Relaxed structures from a DFT study of HCHO adsorbed on Ir(111)

They can include metastable forms and reference structures, such as a clean host or a free molecule. Learned potentials proposed many of the starting structures, and made any amorphous part.

A slab (CH2Ir96O), relaxed in rev-vdW-DF2 with the first 64 atoms held:
100
Lattice="10.9144 0 0 -5.4572 9.4522 0 0 0 27.5" pbc="T T F"
Ir 1.364 0.788 6
Ir 4.093 0.788 6
Ir 6.822 0.788 6
Ir 9.55 0.788 6
Ir 0 3.151 6
Ir 2.729 3.151 6
Ir 5.457 3.151 6
Ir 8.186 3.151 6
Ir -1.364 5.514 6
Ir 1.364 5.514 6
Ir 4.093 5.514 6
Ir 6.822 5.514 6
Ir -2.729 7.877 6
Ir 0 7.877 6
Ir 2.729 7.877 6
Ir 5.457 7.877 6
Ir 0 0 8.228
Ir 2.729 0 8.228
Ir 5.457 0 8.228
Ir 8.186 0 8.228
Ir -1.364 2.363 8.228
Ir 1.364 2.363 8.228
Ir 4.093 2.363 8.228
Ir 6.822 2.363 8.228
Ir -2.729 4.726 8.228
Ir 0 4.726 8.228
Ir 2.729 4.726 8.228
Ir 5.457 4.726 8.228
Ir -4.093 7.089 8.228
Ir -1.364 7.089 8.228
Ir 1.364 7.089 8.228
Ir 4.093 7.089 8.228
Ir 0 1.575 10.456
Ir 2.729 1.575 10.456
Ir 5.457 1.575 10.456
Ir 8.186 1.575 10.456
Ir -1.364 3.938 10.456
Ir 1.364 3.938 10.456
Ir 4.093 3.938 10.456
Ir 6.822 3.938 10.456
Ir -2.729 6.301 10.456
Ir 0 6.301 10.456
Ir 2.729 6.301 10.456
Ir 5.457 6.301 10.456
Ir -4.093 8.665 10.456
Ir -1.364 8.665 10.456
Ir 1.364 8.665 10.456
Ir 4.093 8.665 10.456
Ir 1.364 0.788 12.684
Ir 4.093 0.788 12.684
Ir 6.822 0.788 12.684
Ir 9.55 0.788 12.684
Ir 0 3.151 12.684
Ir 2.729 3.151 12.684
Ir 5.457 3.151 12.684
Ir 8.186 3.151 12.684
Ir -1.364 5.514 12.684
Ir 1.364 5.514 12.684
Ir 4.093 5.514 12.684
Ir 6.822 5.514 12.684
Ir -2.729 7.877 12.684
Ir 0 7.877 12.684
Ir 2.729 7.877 12.684
Ir 5.457 7.877 12.684
Ir 0.009 0.001 14.896
Ir 5.456 0.001 14.897
Ir 8.191 0.002 14.897
Ir -1.356 2.364 14.901
Ir 1.38 2.354 14.916
Ir 4.087 2.355 14.913
Ir 6.82 2.362 14.902
Ir -2.726 4.723 14.905
Ir 0.029 4.708 14.944
Ir 2.732 4.72 14.89
Ir 5.435 4.705 14.942
Ir -4.087 7.086 14.894
Ir -1.362 7.084 14.897
Ir 1.365 7.088 14.893
Ir 4.099 7.087 14.897
Ir -2.723 9.449 14.892
Ir -0.016 1.561 17.077
Ir 5.495 1.56 17.078
Ir 8.198 1.576 17.086
Ir -1.357 3.932 17.086
Ir 6.836 3.934 17.086
Ir 1.382 3.972 17.141
Ir 4.097 3.975 17.137
Ir -2.721 6.301 17.081
Ir 0 6.317 17.081
Ir 5.478 6.313 17.081
Ir 2.736 6.354 17.065
Ir -4.085 8.661 17.078
Ir -1.353 8.657 17.077
Ir 1.371 8.668 17.08
Ir 4.11 8.667 17.082
Ir 2.742 1.532 17.159
O 2.733 3.72 18.818
C 2.737 2.325 19.099
H 1.823 2.051 19.645
H 3.652 2.055 19.647

A slab (CH2Ir96O), relaxed in rev-vdW-DF2 with the first 64 atoms held:
100
Lattice="10.9144 0 0 -5.4572 9.4522 0 0 0 27.5" pbc="T T F"
Ir 1.364 0.788 6
Ir 4.093 0.788 6
Ir 6.822 0.788 6
Ir 9.55 0.788 6
Ir 0 3.151 6
Ir 2.729 3.151 6
Ir 5.457 3.151 6
Ir 8.186 3.151 6
Ir -1.364 5.514 6
Ir 1.364 5.514 6
Ir 4.093 5.514 6
Ir 6.822 5.514 6
Ir -2.729 7.877 6
Ir 0 7.877 6
Ir 2.729 7.877 6
Ir 5.457 7.877 6
Ir 0 0 8.228
Ir 2.729 0 8.228
Ir 5.457 0 8.228
Ir 8.186 0 8.228
Ir -1.364 2.363 8.228
Ir 1.364 2.363 8.228
Ir 4.093 2.363 8.228
Ir 6.822 2.363 8.228
Ir -2.729 4.726 8.228
Ir 0 4.726 8.228
Ir 2.729 4.726 8.228
Ir 5.457 4.726 8.228
Ir -4.093 7.089 8.228
Ir -1.364 7.089 8.228
Ir 1.364 7.089 8.228
Ir 4.093 7.089 8.228
Ir 0 1.575 10.456
Ir 2.729 1.575 10.456
Ir 5.457 1.575 10.456
Ir 8.186 1.575 10.456
Ir -1.364 3.938 10.456
Ir 1.364 3.938 10.456
Ir 4.093 3.938 10.456
Ir 6.822 3.938 10.456
Ir -2.729 6.301 10.456
Ir 0 6.301 10.456
Ir 2.729 6.301 10.456
Ir 5.457 6.301 10.456
Ir -4.093 8.665 10.456
Ir -1.364 8.665 10.456
Ir 1.364 8.665 10.456
Ir 4.093 8.665 10.456
Ir 1.364 0.788 12.684
Ir 4.093 0.788 12.684
Ir 6.822 0.788 12.684
Ir 9.55 0.788 12.684
Ir 0 3.151 12.684
Ir 2.729 3.151 12.684
Ir 5.457 3.151 12.684
Ir 8.186 3.151 12.684
Ir -1.364 5.514 12.684
Ir 1.364 5.514 12.684
Ir 4.093 5.514 12.684
Ir 6.822 5.514 12.684
Ir -2.729 7.877 12.684
Ir 0 7.877 12.684
Ir 2.729 7.877 12.684
Ir 5.457 7.877 12.684
Ir 2.733 0.007 14.903
Ir 5.457 0.002 14.898
Ir -1.359 2.363 14.896
Ir 1.371 2.356 14.913
Ir 4.077 2.352 14.913
Ir 6.819 2.362 14.901
Ir -2.718 4.729 14.896
Ir 0.022 4.709 14.938
Ir 2.708 4.704 14.933
Ir 5.457 4.722 14.892
Ir -4.081 7.094 14.894
Ir -1.358 7.09 14.906
Ir 1.368 7.084 14.9
Ir 4.096 7.082 14.895
Ir -5.448 9.449 14.892
Ir 2.73 9.45 14.895
Ir -0.039 1.545 17.059
Ir 5.477 1.571 17.086
Ir 8.188 1.568 17.08
Ir -1.369 3.93 17.081
Ir 6.847 3.937 17.08
Ir 4.161 3.957 17.058
Ir -2.718 6.302 17.081
Ir 0.005 6.319 17.083
Ir 2.746 6.32 17.077
Ir 5.477 6.303 17.078
Ir -4.085 8.662 17.075
Ir -1.353 8.666 17.083
Ir 1.375 8.661 17.083
Ir 4.102 8.654 17.082
Ir 2.742 1.58 17.203
Ir 1.392 3.939 17.183
O 1.709 3.506 19.094
C 2.32 2.261 19.175
H 1.647 1.516 19.637
H 3.278 2.331 19.72

A slab (CH2Ir96O), relaxed in rev-vdW-DF2 with the first 64 atoms held:
100
Lattice="10.9144 0 0 -5.4572 9.4522 0 0 0 27.5" pbc="T T F"
Ir 1.364 0.788 6
Ir 4.093 0.788 6
Ir 6.822 0.788 6
Ir 9.55 0.788 6
Ir 0 3.151 6
Ir 2.729 3.151 6
Ir 5.457 3.151 6
Ir 8.186 3.151 6
Ir -1.364 5.514 6
Ir 1.364 5.514 6
Ir 4.093 5.514 6
Ir 6.822 5.514 6
Ir -2.729 7.877 6
Ir 0 7.877 6
Ir 2.729 7.877 6
Ir 5.457 7.877 6
Ir 0 0 8.228
Ir 2.729 0 8.228
Ir 5.457 0 8.228
Ir 8.186 0 8.228
Ir -1.364 2.363 8.228
Ir 1.364 2.363 8.228
Ir 4.093 2.363 8.228
Ir 6.822 2.363 8.228
Ir -2.729 4.726 8.228
Ir 0 4.726 8.228
Ir 2.729 4.726 8.228
Ir 5.457 4.726 8.228
Ir -4.093 7.089 8.228
Ir -1.364 7.089 8.228
Ir 1.364 7.089 8.228
Ir 4.093 7.089 8.228
Ir 0 1.575 10.456
Ir 2.729 1.575 10.456
Ir 5.457 1.575 10.456
Ir 8.186 1.575 10.456
Ir -1.364 3.938 10.456
Ir 1.364 3.938 10.456
Ir 4.093 3.938 10.456
Ir 6.822 3.938 10.456
Ir -2.729 6.301 10.456
Ir 0 6.301 10.456
Ir 2.729 6.301 10.456
Ir 5.457 6.301 10.456
Ir -4.093 8.665 10.456
Ir -1.364 8.665 10.456
Ir 1.364 8.665 10.456
Ir 4.093 8.665 10.456
Ir 1.364 0.788 12.684
Ir 4.093 0.788 12.684
Ir 6.822 0.788 12.684
Ir 9.55 0.788 12.684
Ir 0 3.151 12.684
Ir 2.729 3.151 12.684
Ir 5.457 3.151 12.684
Ir 8.186 3.151 12.684
Ir -1.364 5.514 12.684
Ir 1.364 5.514 12.684
Ir 4.093 5.514 12.684
Ir 6.822 5.514 12.684
Ir -2.729 7.877 12.684
Ir 0 7.877 12.684
Ir 2.729 7.877 12.684
Ir 5.457 7.877 12.684
Ir 0.005 0.023 14.939
Ir 2.729 0 14.898
Ir 8.195 0.004 14.901
Ir -1.338 2.366 14.932
Ir 1.368 2.37 14.903
Ir 4.096 2.365 14.888
Ir 6.834 2.363 14.896
Ir -2.719 4.721 14.9
Ir 0.01 4.706 14.92
Ir 2.719 4.712 14.909
Ir 5.457 4.723 14.903
Ir -4.091 7.086 14.899
Ir -1.357 7.076 14.901
Ir 1.364 7.069 14.903
Ir 4.092 7.085 14.9
Ir 0.007 9.446 14.895
Ir 2.788 1.538 17.058
Ir 0.006 1.553 17.148
Ir 5.473 1.566 17.078
Ir 8.172 1.554 17.079
Ir 4.112 3.93 17.075
Ir 6.808 3.931 17.075
Ir -1.408 3.96 17.134
Ir -2.733 6.311 17.075
Ir 0.013 6.313 17.085
Ir 2.73 6.292 17.084
Ir 5.461 6.295 17.078
Ir -4.075 8.643 17.078
Ir 4.091 8.642 17.086
Ir -1.35 8.652 17.078
Ir 1.375 8.654 17.08
Ir 1.375 3.92 17.253
H -1.545 4.005 18.729
C 1.094 3.178 19.042
O 0.455 2.098 19.187
H 1.472 3.651 19.97
